Relaxed point defects in S3Ca4As2Ga2 (R-3m)

Each is one defect in a periodic cell, named by the atoms that it adds and removes. Nearby atoms may have rearranged, and its site needn't be the most stable one. Unless it was free, the lattice is the bulk crystal's, which may come from another functional.

One S vacancy (As14Ca28Ga14S20), relaxed in r2SCAN:
76
Lattice="8.0139 6.9402 0 -18.0312 -3.4701 0 0 -2.3134 18.1912" pbc="T T T"
S -12.021 0 0.004
S -8.013 -0.006 0.01
S -4.002 0.004 0.009
S 0 0.001 0.007
S -6.016 3.472 0.01
S -2.003 3.469 0.007
S 2.003 3.469 0.008
Ca -16.029 -2.313 1.654
Ca -12.019 -2.313 1.655
Ca -10.018 1.158 1.655
Ca -6.01 1.156 1.656
Ca -2.003 1.157 1.654
Ca 0 4.625 1.653
Ca 4.007 4.626 1.655
S -14.027 -1.156 3.302
S -10.016 -1.16 3.303
S -6.011 -1.16 3.303
S -8.015 2.315 3.303
S -4.004 2.313 3.303
S 6.012 5.787 3.303
Ca -12.021 0 4.941
Ca -8.012 -0.004 4.942
Ca -4.005 0.002 4.942
Ca 0.002 0.004 4.942
Ca -6.013 3.471 4.942
Ca -1.999 3.467 4.942
Ca 2 3.468 4.942
As -12.018 -2.315 6.859
As -8.014 -2.316 6.862
As -10.017 1.16 6.859
As -6.01 1.157 6.867
As -2.002 1.157 6.861
As 2.003 1.158 6.862
As 4.004 4.626 6.859
Ga -14.025 -1.158 7.877
Ga -10.018 -1.155 7.877
Ga -6.014 -1.158 7.88
Ga -2.007 -1.156 7.877
Ga -8.016 2.316 7.88
Ga -4.007 2.313 7.88
Ga -0.001 2.313 7.88
Ga -10.015 -1.155 10.312
Ga -6.01 -1.156 10.313
Ga -2.003 -1.156 10.311
Ga -8.013 2.314 10.313
Ga -4.005 2.313 10.313
Ga 0.001 2.314 10.313
Ga 4.009 2.313 10.312
As -14.025 -3.47 11.329
As -12.021 0.001 11.328
As -8.014 0 11.329
As -4.008 0 11.329
As -0.001 0 11.328
As -2.004 3.471 11.329
As 2.003 3.47 11.328
Ca -12.021 -2.313 13.252
Ca -8.014 -2.314 13.253
Ca -4.007 -2.313 13.253
Ca -10.018 1.157 13.252
Ca -6.011 1.157 13.253
Ca -2.004 1.157 13.252
Ca 2.003 1.157 13.252
S -16.028 -4.628 14.898
S -10.017 -1.157 14.896
S -6.011 -1.157 14.898
S -2.005 -1.156 14.897
S -4.008 2.314 14.896
S 0.001 2.314 14.898
S 4.007 2.314 14.896
Ca -14.025 -3.469 16.546
Ca -10.018 -3.471 16.545
Ca -8.015 -0.001 16.546
Ca -4.008 0.002 16.546
Ca 0 0 16.547
Ca 2.005 3.47 16.546
Ca 6.011 3.47 16.545
